Relaxed structures from a DFT study of B2H6 adsorbed on bare NiSi(010), in the setting Pnma, whose b is the shortest axis

They can include metastable forms and reference structures, such as a clean host or a free molecule. Learned potentials proposed many of the starting structures, and made any amorphous part.

A slab (2 B, 6 H, 40 Ni and 40 Si atoms), relaxed in vdW-DF2 with the first 32 atoms held:
88
Lattice="10.5823 0 0 0 11.5342 0 0 0 29.1088" pbc="T T F"
Si 4.347 0.486 5.198
Si 9.638 0.486 5.198
Si 1.701 2.396 5.198
Si 6.992 2.396 5.198
Ni 5.248 3.97 5.198
Ni 10.54 3.97 5.198
Ni 2.602 4.68 5.198
Ni 7.894 4.68 5.198
Si 4.347 6.254 5.198
Si 9.638 6.254 5.198
Si 1.701 8.164 5.198
Si 6.992 8.164 5.198
Ni 5.248 9.738 5.198
Ni 10.54 9.738 5.198
Ni 2.602 10.447 5.198
Ni 7.894 10.447 5.198
Ni 2.688 1.087 6.938
Ni 7.98 1.087 6.938
Ni 0.043 1.796 6.938
Ni 5.334 1.796 6.938
Si 3.59 3.37 6.938
Si 8.881 3.37 6.938
Si 0.944 5.28 6.938
Si 6.236 5.28 6.938
Ni 2.688 6.854 6.938
Ni 7.98 6.854 6.938
Ni 0.043 7.564 6.938
Ni 5.334 7.564 6.938
Si 3.59 9.138 6.938
Si 8.881 9.138 6.938
Si 0.944 11.048 6.938
Si 6.236 11.048 6.938
Si 4.306 0.479 8.647
Si 4.314 6.203 8.626
Si 9.602 6.21 8.616
Si 1.665 8.214 8.624
Si 6.954 8.202 8.616
Si 9.615 0.504 8.677
Si 1.663 2.397 8.661
Si 6.978 2.392 8.675
Ni 5.255 3.976 8.656
Ni 10.541 3.98 8.659
Ni 2.607 4.625 8.694
Ni 7.891 4.635 8.65
Ni 5.248 9.777 8.652
Ni 10.541 9.8 8.7
Ni 2.604 10.436 8.669
Ni 7.906 10.444 8.656
Si 0.936 5.364 10.335
Ni 2.658 6.904 10.317
Ni 7.938 6.883 10.295
Ni 0 7.528 10.309
Ni 5.308 7.5 10.325
Si 8.856 9.058 10.338
Ni 2.663 1.137 10.427
Ni 5.316 1.744 10.384
Si 3.597 3.294 10.443
Si 8.902 3.323 10.402
Si 6.247 5.318 10.356
Si 3.612 9.063 10.352
Si 0.941 11.138 10.445
Si 6.29 11.09 10.381
Ni 7.971 1.148 10.488
Ni 0.034 1.76 10.471
Ni 2.553 4.719 11.825
Ni 10.475 9.718 11.833
Ni 5.226 4.021 11.907
Ni 10.491 4.088 11.867
Ni 7.869 4.692 11.889
Ni 5.261 9.696 11.855
Ni 7.853 10.343 11.897
Ni 2.574 10.37 11.871
Si 4.34 0.271 11.956
Si 4.325 6.159 12.028
Si 1.654 8.25 12.015
Si 6.961 2.546 12.101
Si 9.594 6.218 12.06
Si 7 8.19 12.076
Si 9.567 0.342 12.153
Si 1.651 2.565 12.163
H 9.786 0.967 13.494
B 1.709 2.183 14.174
H 1.869 0.933 14.55
H 2.828 2.617 14.709
H 3.876 0.894 14.814
H 0.792 2.659 14.757
B 2.897 1.406 15.238
H 2.66 1.434 16.395

A slab (2 B, 6 H, 40 Ni and 40 Si atoms), relaxed in RPBE with the first 32 atoms held:
88
Lattice="10.3644 0 0 0 11.2968 0 0 0 28.5096" pbc="T T F"
Si 4.257 0.476 5.091
Si 9.44 0.476 5.091
Si 1.666 2.347 5.091
Si 6.848 2.347 5.091
Ni 5.14 3.889 5.091
Ni 10.322 3.889 5.091
Ni 2.549 4.584 5.091
Ni 7.731 4.584 5.091
Si 4.257 6.125 5.091
Si 9.44 6.125 5.091
Si 1.666 7.996 5.091
Si 6.848 7.996 5.091
Ni 5.14 9.537 5.091
Ni 10.322 9.537 5.091
Ni 2.549 10.232 5.091
Ni 7.731 10.232 5.091
Ni 2.633 1.065 6.795
Ni 7.816 1.065 6.795
Ni 0.042 1.759 6.795
Ni 5.224 1.759 6.795
Si 3.516 3.301 6.795
Si 8.699 3.301 6.795
Si 0.924 5.171 6.795
Si 6.107 5.171 6.795
Ni 2.633 6.713 6.795
Ni 7.816 6.713 6.795
Ni 0.042 7.408 6.795
Ni 5.224 7.408 6.795
Si 3.516 8.95 6.795
Si 8.699 8.95 6.795
Si 0.924 10.82 6.795
Si 6.107 10.82 6.795
Si 4.241 5.92 8.321
Si 9.441 5.919 8.322
Si 1.658 8.196 8.32
Si 6.845 8.193 8.318
Ni 5.121 3.774 8.541
Ni 10.301 3.775 8.501
Ni 2.497 4.449 8.529
Ni 7.703 4.457 8.534
Ni 5.098 9.664 8.518
Ni 10.28 9.658 8.518
Ni 7.707 10.348 8.527
Si 4.235 0.597 8.575
Si 9.422 0.583 8.555
Si 1.655 2.228 8.565
Si 6.846 2.23 8.589
Ni 2.518 10.351 8.55
Ni 2.603 6.729 9.733
Ni 7.815 6.738 9.744
Ni 0.034 7.372 9.737
Ni 5.214 7.386 9.733
Si 0.866 5.221 10.126
Si 6.085 5.272 10.063
Si 3.478 8.843 10.066
Si 8.678 8.863 10.065
Ni 2.569 1.103 10.448
Ni 0.017 1.712 10.354
Ni 5.173 1.718 10.427
Si 3.493 3.37 10.401
Si 8.862 3.442 10.424
Si 0.881 10.759 10.396
Si 6.184 10.764 10.366
Ni 7.803 1.138 10.463
Si 6.817 2.852 11.732
Ni 2.527 5.101 11.711
Ni 7.702 5.074 11.707
Si 4.377 6.545 11.749
Ni 10.265 9.038 11.714
Ni 5.122 9.074 11.671
Si 4.191 11.273 11.75
Ni 5.071 4.273 11.775
Si 9.522 6.603 11.767
Si 1.761 7.565 11.752
Si 6.949 7.574 11.766
Ni 2.455 9.838 11.774
Ni 7.681 9.83 11.806
Si 9.393 0.076 11.943
Si 1.581 2.773 11.867
Ni 10.296 4.384 12.023
H 9.783 0.599 13.305
B 0.958 3.282 13.709
H 10.292 4.018 13.741
H 0.637 2.27 14.531
H 1.857 3.834 14.518
B 1.427 2.912 15.378
H 2.358 2.188 15.589
H 0.794 3.43 16.252

A slab (40 Ni and 40 Si atoms), relaxed in rev-vdW-DF2 with the first 32 atoms held:
80
Lattice="10.2708 0 0 0 11.1947 0 0 0 28.252" pbc="T T F"
Si 4.219 0.472 5.045
Si 9.354 0.472 5.045
Si 1.651 2.326 5.045
Si 6.787 2.326 5.045
Ni 5.093 3.853 5.045
Ni 10.229 3.853 5.045
Ni 2.526 4.543 5.045
Ni 7.661 4.543 5.045
Si 4.219 6.07 5.045
Si 9.354 6.07 5.045
Si 1.651 7.924 5.045
Si 6.787 7.924 5.045
Ni 5.093 9.451 5.045
Ni 10.229 9.451 5.045
Ni 2.526 10.139 5.045
Ni 7.661 10.139 5.045
Ni 2.609 1.055 6.734
Ni 7.745 1.055 6.734
Ni 0.041 1.744 6.734
Ni 5.177 1.744 6.734
Si 3.484 3.271 6.734
Si 8.62 3.271 6.734
Si 0.916 5.125 6.734
Si 6.052 5.125 6.734
Ni 2.609 6.652 6.734
Ni 7.745 6.652 6.734
Ni 0.041 7.341 6.734
Ni 5.177 7.341 6.734
Si 3.484 8.869 6.734
Si 8.62 8.869 6.734
Si 0.916 10.723 6.734
Si 6.052 10.723 6.734
Si 4.226 5.9 8.272
Si 9.329 5.88 8.258
Si 1.638 8.09 8.267
Si 6.762 8.09 8.254
Ni 7.604 4.422 8.422
Ni 2.475 4.466 8.367
Ni 5.059 9.561 8.443
Ni 10.201 9.571 8.441
Ni 2.506 10.236 8.435
Ni 7.648 10.212 8.417
Si 4.188 0.576 8.476
Si 9.324 0.591 8.504
Si 1.606 2.242 8.509
Si 6.761 2.227 8.528
Ni 10.156 3.738 8.502
Ni 5.077 3.764 8.451
Ni 7.717 6.671 9.649
Ni 2.609 6.666 9.693
Ni 0.031 7.309 9.689
Ni 5.185 7.291 9.72
Si 0.901 5.191 9.961
Si 3.475 8.767 9.972
Si 8.591 8.767 9.97
Si 6.082 5.118 10.095
Ni 7.747 1.04 10.234
Ni 5.118 1.698 10.245
Si 3.476 3.403 10.163
Ni 2.597 1.11 10.292
Si 0.982 10.684 10.251
Si 6.049 10.705 10.254
Ni 10.246 1.715 10.377
Si 8.411 3.3 10.426
Ni 10.146 4.163 11.619
Ni 2.433 5.019 11.623
Ni 5.073 8.998 11.591
Ni 10.217 9.039 11.554
Ni 7.578 9.781 11.643
Si 9.289 0.012 11.672
Ni 4.933 4.11 11.735
Ni 7.731 5.195 11.666
Si 4.35 6.359 11.663
Si 9.598 6.45 11.738
Si 1.736 7.484 11.713
Si 6.912 7.525 11.665
Ni 2.447 9.71 11.678
Si 1.606 2.733 11.814
Si 4.183 11.135 11.853
Si 3.87 2.183 12.456

A slab (40 Ni and 40 Si atoms), relaxed in vdW-DF2 with the first 32 atoms held:
80
Lattice="10.5823 0 0 0 11.5342 0 0 0 29.1088" pbc="T T F"
Si 4.347 0.486 5.198
Si 9.638 0.486 5.198
Si 1.701 2.396 5.198
Si 6.992 2.396 5.198
Ni 5.248 3.97 5.198
Ni 10.54 3.97 5.198
Ni 2.602 4.68 5.198
Ni 7.894 4.68 5.198
Si 4.347 6.254 5.198
Si 9.638 6.254 5.198
Si 1.701 8.164 5.198
Si 6.992 8.164 5.198
Ni 5.248 9.738 5.198
Ni 10.54 9.738 5.198
Ni 2.602 10.447 5.198
Ni 7.894 10.447 5.198
Ni 2.688 1.087 6.938
Ni 7.98 1.087 6.938
Ni 0.043 1.796 6.938
Ni 5.334 1.796 6.938
Si 3.59 3.37 6.938
Si 8.881 3.37 6.938
Si 0.944 5.28 6.938
Si 6.236 5.28 6.938
Ni 2.688 6.854 6.938
Ni 7.98 6.854 6.938
Ni 0.043 7.564 6.938
Ni 5.334 7.564 6.938
Si 3.59 9.138 6.938
Si 8.881 9.138 6.938
Si 0.944 11.048 6.938
Si 6.236 11.048 6.938
Si 4.287 0.479 8.643
Ni 7.888 4.636 8.643
Ni 2.586 4.658 8.643
Si 4.32 6.209 8.62
Si 9.606 6.207 8.625
Si 1.651 8.178 8.645
Si 6.947 8.211 8.611
Ni 7.904 10.41 8.645
Si 9.598 0.483 8.653
Si 1.67 2.416 8.677
Si 6.973 2.406 8.685
Ni 5.26 3.983 8.658
Ni 10.521 3.983 8.696
Ni 5.251 9.805 8.712
Ni 10.549 9.785 8.676
Ni 2.6 10.419 8.661
Ni 8.027 1.122 10.348
Ni 5.295 1.76 10.302
Si 3.622 3.369 10.33
Ni 2.661 6.86 10.332
Ni 7.932 6.888 10.255
Ni 5.316 7.494 10.322
Si 3.594 9.029 10.344
Ni 0.011 1.759 10.425
Si 0.94 5.307 10.396
Si 6.266 5.272 10.397
Ni 10.581 7.482 10.37
Si 8.89 9.056 10.355
Si 0.978 11.126 10.405
Si 6.279 11.173 10.444
Ni 2.671 1.188 10.463
Si 8.812 3.311 10.457
Ni 5.25 9.688 11.834
Ni 10.444 4.066 11.946
Ni 2.573 4.678 11.897
Ni 7.848 4.688 11.937
Ni 10.537 9.719 11.854
Ni 2.565 10.334 11.864
Ni 7.876 10.373 11.88
Si 9.591 0.303 12.033
Ni 5.18 4.033 12.017
Si 4.359 6.181 12.05
Si 7.027 8.209 12.024
Si 4.332 0.25 12.056
Si 9.53 6.216 12.133
Si 1.678 8.194 12.06
Si 1.522 2.539 12.209
Si 3.809 2.413 12.946
